Relaxed structures from a DFT study of Mo(NtBu)2(NMe2)2 adsorbed on Si0.5Ge0.5(100)-(2×1), with one H on each dimer atom

They can include metastable forms and reference structures, such as a clean host or a free molecule. Learned potentials proposed many of the starting structures, and made any amorphous part.

A slab (C12Ge56H78MoN4Si56), relaxed in r2SCAN+rVV10 with the first 64 atoms held:
207
Lattice="15.6507 0 0 0 15.6507 0 0 0 35" pbc="T T F"
H 3.106 1.932 5.044
H 12.511 1.949 5.015
H 0.802 1.977 5.049
H 4.72 1.985 5.044
H 7.021 1.953 5.046
H 8.6 1.961 5.017
H 10.97 1.971 5.021
H 14.876 1.952 5.017
H 0.786 5.855 5
H 3.148 5.877 5.029
H 4.722 5.863 5.037
H 7.016 5.871 5.036
H 8.607 5.855 5.006
H 10.966 5.875 5.018
H 12.543 5.861 5.042
H 14.841 5.87 5.036
H 0.775 9.786 5.017
H 3.144 9.796 5.021
H 4.685 9.774 5.015
H 7.051 9.777 5.017
H 8.627 9.803 5.049
H 10.931 9.757 5.044
H 12.545 9.81 5.044
H 14.847 9.778 5.046
H 0.782 13.68 5.006
H 3.14 13.701 5.018
H 4.718 13.687 5.042
H 7.015 13.696 5.036
H 8.612 13.68 5
H 10.973 13.703 5.029
H 12.547 13.688 5.037
H 14.841 13.697 5.036
Si 1.956 1.956 5.959
Si 5.869 1.956 5.959
Ge 9.782 1.956 5.959
Ge 13.694 1.956 5.959
Ge 1.956 5.869 5.959
Si 5.869 5.869 5.959
Ge 9.782 5.869 5.959
Si 13.694 5.869 5.959
Ge 1.956 9.782 5.959
Ge 5.869 9.782 5.959
Si 9.782 9.782 5.959
Si 13.694 9.782 5.959
Ge 1.956 13.694 5.959
Si 5.869 13.694 5.959
Ge 9.782 13.694 5.959
Si 13.694 13.694 5.959
Ge 1.956 0 7.343
Si 5.869 0 7.343
Si 9.782 0 7.343
Si 13.694 0 7.343
Si 1.956 3.913 7.343
Ge 5.869 3.913 7.343
Ge 9.782 3.913 7.343
Ge 13.694 3.913 7.343
Si 1.956 7.825 7.343
Si 5.869 7.825 7.343
Ge 9.782 7.825 7.343
Si 13.694 7.825 7.343
Ge 1.956 11.738 7.343
Ge 5.869 11.738 7.343
Si 9.782 11.738 7.343
Ge 13.694 11.738 7.343
Ge 7.826 0.003 8.719
Ge 0.024 3.918 8.748
Si 11.741 3.933 8.713
Si 3.894 3.959 8.698
Ge -0.001 7.819 8.723
Si 3.911 7.778 8.68
Si 11.768 7.802 8.695
Si 3.913 11.76 8.719
Ge 7.849 11.754 8.734
Si 11.723 11.78 8.713
Si 3.943 15.623 8.682
Si 11.738 15.591 8.674
Ge 7.82 3.953 8.785
Ge 7.795 7.79 8.756
Ge 15.644 11.778 8.794
Ge 15.618 15.611 8.763
Ge 11.763 1.93 9.986
Ge 3.937 1.955 9.986
Ge 3.902 9.762 10.014
Si 7.799 9.785 10.034
Ge 11.792 9.778 10.023
Si 15.629 1.948 10.058
Si 7.804 1.96 10.061
Si 3.949 5.87 10.119
Si 15.62 9.775 10.064
Si 11.77 13.699 10.133
Si 7.79 5.878 10.225
Ge 11.754 5.871 10.158
Ge 15.64 5.876 10.234
Ge 3.937 13.708 10.155
Ge 7.818 13.708 10.219
Si 15.617 13.705 10.24
Si 5.874 9.797 11.338
Ge 9.765 9.773 11.342
Ge 1.95 1.927 11.366
Si 5.875 1.937 11.359
Ge 9.776 1.953 11.365
Si 13.7 1.954 11.363
Ge 1.902 9.8 11.411
Si 13.738 9.754 11.422
Ge 2.039 5.874 11.601
Si 5.844 5.896 11.577
Ge 9.756 5.899 11.625
Si 13.668 5.867 11.641
Ge 1.953 13.723 11.622
Si 5.864 13.7 11.629
Ge 9.841 13.699 11.611
Si 13.661 13.699 11.589
Si 5.873 0.108 12.845
Si 13.71 0.104 12.826
Si 13.677 3.796 12.836
Si 5.89 7.957 12.803
Si 5.853 11.63 12.815
Si 1.942 0.111 12.907
Ge 9.781 0.106 12.947
Ge 1.979 3.8 12.923
Ge 5.842 3.816 12.854
Ge 9.808 3.813 12.935
Ge 1.996 7.93 12.947
Si 13.677 7.912 12.893
Si 9.739 7.958 12.869
Ge 9.799 11.624 12.926
Ge 13.717 11.633 12.897
Ge 1.929 11.666 12.956
Ge 3.923 0.716 14.12
Si 7.773 0.7 14.113
Si 15.629 0.691 14.066
Ge 11.81 0.759 14.148
Ge 15.6 3.143 14.114
Si 3.928 3.161 14.135
Si 11.799 3.204 14.114
Si 7.797 8.531 14.059
Ge 4.011 8.624 14.137
Ge 11.689 8.55 14.108
Ge 7.764 10.984 14.115
Si 11.759 10.995 14.129
Si 3.959 11.068 14.073
Ge 7.802 3.15 14.16
Si 15.639 7.632 14.194
H 15.605 6.138 14.341
Ge 15.631 11.556 14.442
H 15.583 13.097 14.709
H 7.757 7.985 15.45
H 4.048 11.629 15.448
H 7.725 0.167 15.507
H 15.591 0.185 15.471
H 3.969 3.683 15.535
H 11.844 3.748 15.505
H 11.596 7.966 15.526
H 11.776 11.49 15.541
H 3.964 0.153 15.553
H 11.863 0.218 15.588
H 7.755 3.678 15.605
H 15.557 3.659 15.565
H 4.101 8.052 15.563
H 7.715 11.501 15.564
N 0.009 8.113 15.952
H 14.061 6.687 16.101
H 1.651 13.732 16.125
H 2.026 7.509 16.228
H 13.579 8.402 16.22
H 0.838 6.189 16.4
C 14.344 7.679 16.483
C 1.035 7.25 16.596
H 14.884 13.887 16.628
Mo 0.417 10.44 16.949
H 2.605 12.547 17.032
H 4.699 9.676 17.122
C 1.718 13.174 17.071
N 0.533 12.371 17.278
N 2.051 10.035 17.48
C 15.022 13.21 17.483
H 14.401 7.623 17.568
H 14.122 12.609 17.585
H 1.01 7.422 17.67
H 4.444 11.333 17.683
H 1.82 13.914 17.878
C 4.429 10.285 17.985
N 14.762 10.098 18.074
H 3.394 7.761 18.21
H 12.144 10.294 18.376
H 15.155 13.831 18.38
H 12.523 8.572 18.5
C 3.05 9.887 18.524
H 5.183 10.142 18.761
C 3.11 8.438 19.017
C 12.595 9.531 19.013
C 14.056 9.892 19.315
H 2.145 8.125 19.42
H 2.625 11.845 19.368
H 14.739 7.835 19.578
H 13.526 11.98 19.642
C 2.682 10.807 19.696
H 3.855 8.355 19.811
H 12.024 9.467 19.941
C 14.721 8.776 20.13
H 1.712 10.527 20.108
C 14.101 11.194 20.131
H 15.13 11.537 20.245
H 0.097 9.047 20.378
H 3.435 10.731 20.483
H 14.172 8.614 21.06
H 13.674 11.022 21.122

The free adsorbate (C12H30MoN4), relaxed in r2SCAN+rVV10:
47
C12H30MoN4
Mo 0.036 -0.432 -0.628
C 1.056 3.447 -1.242
C 0.007 2.714 -0.397
C -1.393 3.257 -0.712
C 0.316 2.893 1.091
N 0.041 1.321 -0.749
H 0.845 3.318 -2.304
H 2.051 3.049 -1.036
H 1.053 4.516 -1.013
H -2.144 2.718 -0.133
H -1.454 4.32 -0.467
H -1.619 3.131 -1.772
H 1.307 2.497 1.319
H -0.417 2.355 1.694
H 0.289 3.95 1.366
C -1.361 -0.787 2.942
C -0.01 -1.285 2.417
C 1.132 -0.493 3.061
C 0.153 -2.779 2.727
N 0.029 -1.114 0.99
H -1.484 0.273 2.716
H -2.176 -1.336 2.468
H -1.427 -0.926 4.024
H 2.092 -0.824 2.662
H 1.019 0.57 2.848
H 1.135 -0.637 4.144
H -0.648 -3.353 2.258
H 0.121 -2.953 3.805
H 1.108 -3.142 2.345
C -2.307 -2.28 -1.159
N -1.614 -1.057 -1.503
C -2.273 -0.347 -2.579
H -2.328 -2.979 -2.008
H -1.818 -2.775 -0.322
H -3.351 -2.072 -0.881
H -2.297 -0.95 -3.498
H -1.755 0.586 -2.796
H -3.314 -0.113 -2.313
C 2.366 -0.346 -2.568
N 1.661 -1.075 -1.535
C 2.292 -2.343 -1.238
H 1.896 0.62 -2.743
H 2.372 -0.905 -3.515
H 3.414 -0.178 -2.282
H 1.763 -2.857 -0.437
H 3.337 -2.197 -0.926
H 2.302 -2.999 -2.12
